Relaxed structures: P-4m2 InGaAs2(100) [zincblende (110)] on F-43m AlSb(100)

3 cells of InGaAs2(100) on 4 of AlSb(100), with [001] along [001]; the film is strained by +4.0% and −0.4% in the plane and −1.4% along its normal. The learned potential PET-MAD placed the film on the substrate, for up to three pairs of terminations. DFT then relaxed up to 6 Å on each side of the interface, with the rest of the substrate held and the rest of the film rigid, and the same atoms of each slab alone.

The interface (32 Al, 36 As, 18 Ga, 18 In and 32 Sb atoms), relaxed in r2SCAN+rVV10:
136
Lattice="4.3594 4.3594 0 -8.7189 8.7189 0 0 0 64" pbc="T T F"
Sb 2.084 4.363 7.748
Sb -2.275 8.722 7.748
Al 2.192 2.814 9.762
Al 2.197 5.917 9.756
Al -2.167 7.173 9.762
Al -2.163 10.276 9.756
Sb 0.013 2.181 11.157
Sb -4.346 6.54 11.157
Sb 0.017 6.556 11.151
Sb -4.342 10.915 11.151
Al -4.339 4.366 12.714
Al -0.022 4.369 12.702
Al -8.699 8.725 12.714
Al -4.381 8.729 12.702
Sb -2.18 4.359 14.242
Sb 2.18 4.359 14.242
Sb -6.539 8.719 14.242
Sb -2.18 8.719 14.242
Al -2.18 2.18 15.783
Al 2.18 2.18 15.783
Al -6.539 6.539 15.783
Al -2.18 6.539 15.783
Sb 0 2.18 17.325
Sb -4.359 6.539 17.325
Sb 0 6.539 17.325
Sb -4.359 10.899 17.325
Al 0 0 18.866
Al -4.359 4.359 18.866
Al 0 4.359 18.866
Al -4.359 8.719 18.866
Sb -2.18 4.359 20.407
Sb 2.18 4.359 20.407
Sb -6.539 8.719 20.407
Sb -2.18 8.719 20.407
Al -2.18 2.18 21.949
Al 2.18 2.18 21.949
Al -6.539 6.539 21.949
Al -2.18 6.539 21.949
Sb 0 2.18 23.49
Sb -4.359 6.539 23.49
Sb 0 6.539 23.49
Sb -4.359 10.899 23.49
Al 0 0 25.031
Al -4.359 4.359 25.031
Al 0 4.359 25.031
Al -4.359 8.719 25.031
Sb -2.18 4.359 26.572
Sb 2.18 4.359 26.572
Sb -6.539 8.719 26.572
Sb -2.18 8.719 26.572
Al -6.521 6.534 28.139
Al 2.098 6.561 28.055
Al -6.449 10.871 28.067
Al -2.187 6.554 28.172
Sb -0.001 2.133 29.381
Sb 0.016 6.584 29.718
Sb -4.328 10.88 29.711
Sb -4.389 6.62 29.778
Al 0.344 4.208 30.942
Al 4.037 4.461 31.029
Al -4.265 4.437 31.309
Al -4.677 8.79 31.366
Sb -1.852 4.022 32.342
As 2.196 3.938 32.481
Sb -7.02 9.09 32.694
Ga -1.117 8.362 33.457
Ga 1.731 6.012 33.623
As -3.533 8.799 33.569
As -0.799 5.932 33.902
Ga -3.276 11.177 33.868
In 1.118 1.467 35.452
As -4.409 4.825 35.644
In -4.624 7.468 35.675
As -1.464 1.99 35.774
In -1.787 4.597 35.929
As -7.257 7.657 36.069
As 2.275 2.722 37.605
Ga -0.999 8.209 37.732
Ga 1.927 5.203 37.752
As -3.461 8.545 37.769
As -0.511 5.763 37.862
Ga -4.018 10.942 37.904
In 1.156 1.589 39.809
As -1.467 1.871 39.809
In -1.751 4.495 39.809
As -4.374 4.778 39.809
In -4.657 7.401 39.809
As -7.28 7.684 39.809
As 2.329 2.778 41.845
Ga 1.875 5.231 41.845
As -0.577 5.685 41.845
Ga -1.031 8.137 41.845
As -3.483 8.591 41.845
Ga -3.937 11.043 41.845
In 1.156 1.589 43.881
As -1.467 1.871 43.881
In -1.751 4.495 43.881
As -4.374 4.778 43.881
In -4.657 7.401 43.881
As -7.28 7.684 43.881
As 2.329 2.778 45.918
Ga 1.875 5.231 45.918
As -0.577 5.685 45.918
Ga -1.031 8.137 45.918
As -3.483 8.591 45.918
Ga -3.937 11.043 45.918
In 1.156 1.589 47.954
As -1.467 1.871 47.954
In -1.751 4.495 47.954
As -4.374 4.778 47.954
In -4.657 7.401 47.954
As -7.28 7.684 47.954
As 2.329 2.778 49.99
Ga 1.875 5.231 49.99
As -0.577 5.685 49.99
Ga -1.031 8.137 49.99
As -3.483 8.591 49.99
Ga -3.937 11.043 49.99
In 1.145 1.587 52.008
As -1.49 1.858 52.033
In -1.761 4.494 52.008
As -4.396 4.765 52.033
In -4.668 7.4 52.008
As -7.302 7.671 52.033
As 2.34 2.773 54.08
Ga 1.889 5.227 54.121
As -0.566 5.679 54.08
Ga -1.018 8.134 54.121
As -3.473 8.586 54.08
Ga -3.924 11.04 54.121
In 0.854 1.294 55.621
In -2.053 4.2 55.621
In -4.959 7.106 55.621
As -1.607 1.737 56.267
As -4.514 4.643 56.267
As -7.42 7.549 56.267

The strained slab of P-4m2 InGaAs2(100) [zincblende (110)] alone (36 As, 18 Ga and 18 In atoms), relaxed in r2SCAN+rVV10:
72
Lattice="4.3594 4.3594 0 -8.7189 8.7189 0 0 0 35.84" pbc="T T F"
As 2.256 2.697 6.506
As -0.65 5.604 6.507
As -3.557 8.51 6.506
Ga 1.587 4.935 7.277
Ga -1.32 7.841 7.277
Ga -4.226 10.748 7.277
In 1.164 1.606 8.679
In -1.742 4.512 8.679
In -4.649 7.418 8.679
As -1.455 1.893 8.856
As -4.361 4.799 8.856
As -7.268 7.706 8.856
As 2.308 2.753 10.807
As -0.599 5.659 10.807
As -3.505 8.565 10.807
Ga 1.862 5.214 10.875
Ga -1.044 8.12 10.875
Ga -3.951 11.026 10.875
In 1.145 1.592 12.879
As -1.478 1.875 12.879
In -1.761 4.498 12.879
As -4.384 4.781 12.879
In -4.668 7.405 12.879
As -7.291 7.687 12.879
As 2.319 2.782 14.915
Ga 1.865 5.235 14.915
As -0.588 5.688 14.915
Ga -1.042 8.141 14.915
As -3.494 8.595 14.915
Ga -3.948 11.047 14.915
In 1.145 1.592 16.951
As -1.478 1.875 16.951
In -1.761 4.498 16.951
As -4.384 4.781 16.951
In -4.668 7.405 16.951
As -7.291 7.687 16.951
As 2.319 2.782 18.988
Ga 1.865 5.235 18.988
As -0.588 5.688 18.988
Ga -1.042 8.141 18.988
As -3.494 8.595 18.988
Ga -3.948 11.047 18.988
In 1.145 1.592 21.024
As -1.478 1.875 21.024
In -1.761 4.498 21.024
As -4.384 4.781 21.024
In -4.668 7.405 21.024
As -7.291 7.687 21.024
As 2.319 2.782 23.061
Ga 1.865 5.235 23.06
As -0.588 5.688 23.061
Ga -1.042 8.141 23.06
As -3.494 8.595 23.061
Ga -3.948 11.047 23.06
In 1.134 1.591 25.079
As -1.501 1.862 25.103
In -1.772 4.497 25.079
As -4.407 4.768 25.103
In -4.678 7.404 25.079
As -7.313 7.675 25.103
As 2.329 2.777 27.151
Ga 1.878 5.231 27.191
As -0.577 5.683 27.151
Ga -1.029 8.137 27.191
As -3.484 8.589 27.151
Ga -3.935 11.043 27.191
In 0.843 1.297 28.691
In -2.063 4.203 28.691
In -4.97 7.11 28.691
As -1.618 1.74 29.337
As -4.524 4.646 29.337
As -7.431 7.553 29.337

The interface (32 Al, 36 As, 18 Ga, 18 In and 32 Sb atoms), relaxed in r2SCAN+rVV10:
136
Lattice="4.3594 4.3594 0 -8.7189 8.7189 0 0 0 64" pbc="T T F"
Sb 2.084 4.363 7.636
Sb -2.275 8.722 7.636
Al 2.192 2.814 9.65
Al 2.197 5.917 9.644
Al -2.167 7.173 9.65
Al -2.163 10.276 9.644
Sb 0.013 2.181 11.045
Sb -4.346 6.54 11.045
Sb 0.017 6.556 11.039
Sb -4.342 10.915 11.039
Al -4.339 4.366 12.602
Al -0.022 4.369 12.59
Al -8.699 8.725 12.602
Al -4.381 8.729 12.59
Sb -2.18 4.359 14.13
Sb 2.18 4.359 14.13
Sb -6.539 8.719 14.13
Sb -2.18 8.719 14.13
Al -2.18 2.18 15.671
Al 2.18 2.18 15.671
Al -6.539 6.539 15.671
Al -2.18 6.539 15.671
Sb 0 2.18 17.212
Sb -4.359 6.539 17.212
Sb 0 6.539 17.212
Sb -4.359 10.899 17.212
Al 0 0 18.754
Al -4.359 4.359 18.754
Al 0 4.359 18.754
Al -4.359 8.719 18.754
Sb -2.18 4.359 20.295
Sb 2.18 4.359 20.295
Sb -6.539 8.719 20.295
Sb -2.18 8.719 20.295
Al -2.18 2.18 21.836
Al 2.18 2.18 21.836
Al -6.539 6.539 21.836
Al -2.18 6.539 21.836
Sb 0 2.18 23.378
Sb -4.359 6.539 23.378
Sb 0 6.539 23.378
Sb -4.359 10.899 23.378
Al 0 0 24.919
Al -4.359 4.359 24.919
Al 0 4.359 24.919
Al -4.359 8.719 24.919
Sb -2.18 4.359 26.46
Sb 2.18 4.359 26.46
Sb -6.539 8.719 26.46
Sb -2.18 8.719 26.46
Al 2.125 6.579 27.901
Al -2.194 6.554 28.037
Al -6.424 10.847 27.96
Al -2.214 10.896 28.087
Sb 0.013 2.163 29.239
Sb 0.048 6.601 29.513
Sb -4.366 6.559 29.645
Sb -4.412 10.844 29.746
Al 0.659 4.298 30.718
Al 3.529 4.551 30.829
Al -4.005 4.363 31.139
Al -4.769 8.61 31.334
Sb -1.536 3.848 32.154
Sb -7.292 8.849 32.291
In 1.955 5.428 33.399
In -1.037 8.207 33.356
As -3.661 8.453 33.585
As 2.002 2.389 33.732
In -4.029 11.048 33.925
As -0.704 5.566 33.956
As -4.203 4.837 35.591
As -1.287 1.879 35.715
Ga -4.66 7.298 35.669
Ga 1.172 1.461 35.858
Ga -1.739 4.366 35.859
As -7.099 7.741 35.934
In -0.999 8.069 37.714
As 2.165 2.5 37.849
In 1.867 5.112 37.777
As -3.639 8.248 37.755
As -0.75 5.417 37.853
In -3.95 10.846 37.871
Ga 1.146 1.465 39.84
As -1.306 1.919 39.84
Ga -1.76 4.372 39.84
As -4.213 4.825 39.84
Ga -4.667 7.278 39.84
As -7.119 7.732 39.84
As 2.163 2.465 41.876
In 1.879 5.089 41.876
As -0.744 5.372 41.876
In -1.027 7.995 41.876
As -3.65 8.278 41.876
In -3.933 10.901 41.876
Ga 1.146 1.465 43.912
As -1.306 1.919 43.913
Ga -1.76 4.372 43.912
As -4.213 4.825 43.913
Ga -4.667 7.278 43.912
As -7.119 7.732 43.913
As 2.163 2.465 45.949
In 1.879 5.089 45.949
As -0.744 5.372 45.949
In -1.027 7.995 45.949
As -3.65 8.278 45.949
In -3.933 10.901 45.949
Ga 1.146 1.465 47.985
As -1.306 1.919 47.985
Ga -1.76 4.372 47.985
As -4.213 4.825 47.985
Ga -4.667 7.278 47.985
As -7.119 7.732 47.985
As 2.163 2.465 50.021
In 1.879 5.089 50.021
As -0.744 5.372 50.021
In -1.027 7.995 50.021
As -3.65 8.278 50.021
In -3.933 10.901 50.021
Ga 1.143 1.441 52.03
Ga -1.763 4.347 52.03
Ga -4.67 7.253 52.03
As -1.32 1.883 52.09
As -4.226 4.79 52.09
As -7.133 7.696 52.09
As 2.182 2.475 54.049
As -0.724 5.382 54.049
As -3.63 8.288 54.049
In 1.902 5.099 54.226
In -1.004 8.005 54.226
In -3.911 10.911 54.226
Ga 0.88 1.174 55.647
Ga -2.026 4.08 55.647
Ga -4.933 6.987 55.647
As -1.367 1.833 56.4
As -4.273 4.739 56.4
As -7.179 7.646 56.4

The strained slab of P-4m2 InGaAs2(100) [zincblende (110)] alone (36 As, 18 Ga and 18 In atoms), relaxed in r2SCAN+rVV10:
72
Lattice="4.3594 4.3594 0 -8.7189 8.7189 0 0 0 35.84" pbc="T T F"
As 2.018 2.348 6.501
As -0.889 5.255 6.501
As -3.795 8.161 6.501
In 1.573 4.811 7.148
In -1.334 7.718 7.148
In -4.24 10.624 7.147
Ga 1.155 1.479 8.648
Ga -1.752 4.385 8.648
Ga -4.658 7.292 8.648
As -1.3 1.931 8.688
As -4.207 4.837 8.688
As -7.113 7.744 8.688
As 2.136 2.47 10.735
As -0.77 5.376 10.735
As -3.676 8.283 10.735
In 1.865 5.105 10.76
In -1.042 8.012 10.76
In -3.948 10.918 10.76
Ga 1.142 1.483 12.778
As -1.31 1.937 12.778
Ga -1.764 4.39 12.778
As -4.217 4.843 12.778
Ga -4.671 7.296 12.778
As -7.123 7.75 12.778
As 2.159 2.483 14.815
In 1.875 5.107 14.814
As -0.748 5.389 14.815
In -1.031 8.013 14.814
As -3.654 8.296 14.815
In -3.937 10.919 14.814
Ga 1.142 1.483 16.851
As -1.31 1.937 16.851
Ga -1.764 4.39 16.851
As -4.217 4.843 16.851
Ga -4.671 7.296 16.851
As -7.123 7.75 16.851
As 2.159 2.483 18.887
In 1.875 5.107 18.887
As -0.748 5.389 18.887
In -1.031 8.013 18.887
As -3.654 8.296 18.887
In -3.937 10.919 18.887
Ga 1.142 1.483 20.923
As -1.31 1.937 20.924
Ga -1.764 4.39 20.923
As -4.217 4.843 20.924
Ga -4.671 7.296 20.923
As -7.123 7.75 20.924
As 2.159 2.483 22.96
In 1.875 5.107 22.959
As -0.748 5.389 22.96
In -1.031 8.013 22.959
As -3.654 8.296 22.96
In -3.937 10.919 22.959
Ga 1.139 1.459 24.969
As -1.324 1.901 25.028
Ga -1.767 4.365 24.969
As -4.23 4.808 25.028
Ga -4.673 7.271 24.969
As -7.136 7.714 25.028
As 2.178 2.493 26.988
As -0.728 5.399 26.988
As -3.634 8.306 26.988
In 1.898 5.117 27.164
In -1.008 8.023 27.164
In -3.915 10.929 27.164
Ga 0.876 1.192 28.586
Ga -2.03 4.098 28.586
Ga -4.937 7.005 28.586
As -1.37 1.851 29.339
As -4.277 4.757 29.339
As -7.183 7.663 29.339

The interface (32 Al, 36 As, 18 Ga, 18 In and 32 Sb atoms), relaxed in r2SCAN+rVV10:
136
Lattice="4.3594 4.3594 0 -8.7189 8.7189 0 0 0 60.48" pbc="T T F"
Sb -1.899 4.371 6.781
Sb 1.915 4.372 6.776
Sb -6.259 8.73 6.781
Sb -2.444 8.731 6.776
Al 0.007 0.039 7.514
Al -4.352 4.399 7.514
Al -2.176 2.189 8.362
Al -6.535 6.549 8.362
Al -2.163 6.553 8.361
Al -6.523 10.913 8.361
Sb 0.01 2.143 9.953
Sb -4.349 6.503 9.953
Sb 0.01 6.577 9.959
Sb -4.35 10.936 9.959
Al 0 0 11.492
Al -4.359 4.359 11.492
Al 0 4.359 11.492
Al -4.359 8.719 11.492
Sb -2.18 4.359 13.033
Sb 2.18 4.359 13.033
Sb -6.539 8.719 13.033
Sb -2.18 8.719 13.033
Al -2.18 2.18 14.574
Al 2.18 2.18 14.574
Al -6.539 6.539 14.574
Al -2.18 6.539 14.574
Sb 0 2.18 16.116
Sb -4.359 6.539 16.116
Sb 0 6.539 16.116
Sb -4.359 10.899 16.116
Al 0 0 17.657
Al -4.359 4.359 17.657
Al 0 4.359 17.657
Al -4.359 8.719 17.657
Sb -2.18 4.359 19.198
Sb 2.18 4.359 19.198
Sb -6.539 8.719 19.198
Sb -2.18 8.719 19.198
Al -2.18 2.18 20.74
Al 2.18 2.18 20.74
Al -6.539 6.539 20.74
Al -2.18 6.539 20.74
Sb 0 2.18 22.281
Sb -4.359 6.539 22.281
Sb 0 6.539 22.281
Sb -4.359 10.899 22.281
Al 0 0 23.822
Al -4.359 4.359 23.822
Al 0 4.359 23.822
Al -4.359 8.719 23.822
Sb -6.559 8.616 25.275
Sb -2.165 4.368 25.373
Sb 2.14 4.476 25.355
Sb -2.158 8.657 25.435
Al 2.032 2.138 26.627
Al -2.204 10.884 26.92
Al -2.044 2.296 27.033
Al -2.09 6.455 27.02
Sb -4.597 11.085 28.12
Sb -4.334 6.605 28.468
Sb 0.113 1.819 28.593
Sb 0.193 5.968 28.573
Al 1.883 3.752 29.226
Al -4.76 8.961 29.649
In -7.223 8.215 30.779
In -4.796 5.251 30.918
As 0.272 7.08 30.991
In -1.478 2.253 31.211
As -3.041 9.859 31.237
As 3.117 4.03 31.329
Ga -0.993 6.018 33.002
As -3.475 6.434 32.96
As -0.414 3.611 33.127
As -6.405 9.301 33.16
Ga 2.003 3.024 33.27
Ga -3.951 8.901 33.26
In -1.727 2.379 35.121
In -4.572 5.266 35.089
As 0 6.995 35.091
As 2.947 4.118 35.24
In -7.537 8.128 35.185
As -2.85 9.879 35.223
Ga 1.914 3.068 37.195
As -0.538 3.522 37.195
Ga -0.992 5.974 37.195
As -3.445 6.428 37.195
Ga -3.899 8.88 37.195
As -6.351 9.334 37.195
In -1.712 2.332 39.231
As 2.931 4.068 39.231
In -4.618 5.238 39.231
As 0.025 6.974 39.231
In -7.525 8.144 39.231
As -2.882 9.88 39.231
Ga 1.914 3.068 41.267
As -0.538 3.522 41.267
Ga -0.992 5.974 41.267
As -3.445 6.428 41.267
Ga -3.899 8.88 41.267
As -6.351 9.334 41.267
In -1.712 2.332 43.303
As 2.931 4.068 43.303
In -4.618 5.238 43.303
As 0.025 6.974 43.303
In -7.525 8.144 43.303
As -2.882 9.88 43.303
Ga 1.914 3.068 45.34
As -0.538 3.522 45.34
Ga -0.992 5.974 45.34
As -3.445 6.428 45.34
Ga -3.899 8.88 45.34
As -6.351 9.334 45.34
In -1.712 2.332 47.376
As 2.931 4.068 47.376
In -4.618 5.238 47.376
As 0.025 6.974 47.376
In -7.525 8.144 47.376
As -2.882 9.88 47.376
Ga 1.911 3.043 49.385
As -0.552 3.486 49.445
Ga -0.995 5.949 49.385
As -3.458 6.392 49.445
Ga -3.901 8.856 49.385
As -6.364 9.298 49.445
As 2.95 4.078 51.404
As 0.044 6.984 51.404
As -2.862 9.89 51.404
In -1.689 2.341 51.581
In -4.596 5.248 51.581
In -7.502 8.154 51.581
Ga 1.648 2.776 53.002
Ga -1.258 5.683 53.002
Ga -4.165 8.589 53.002
As -0.598 3.435 53.755
As -3.505 6.342 53.755
As -6.411 9.248 53.755
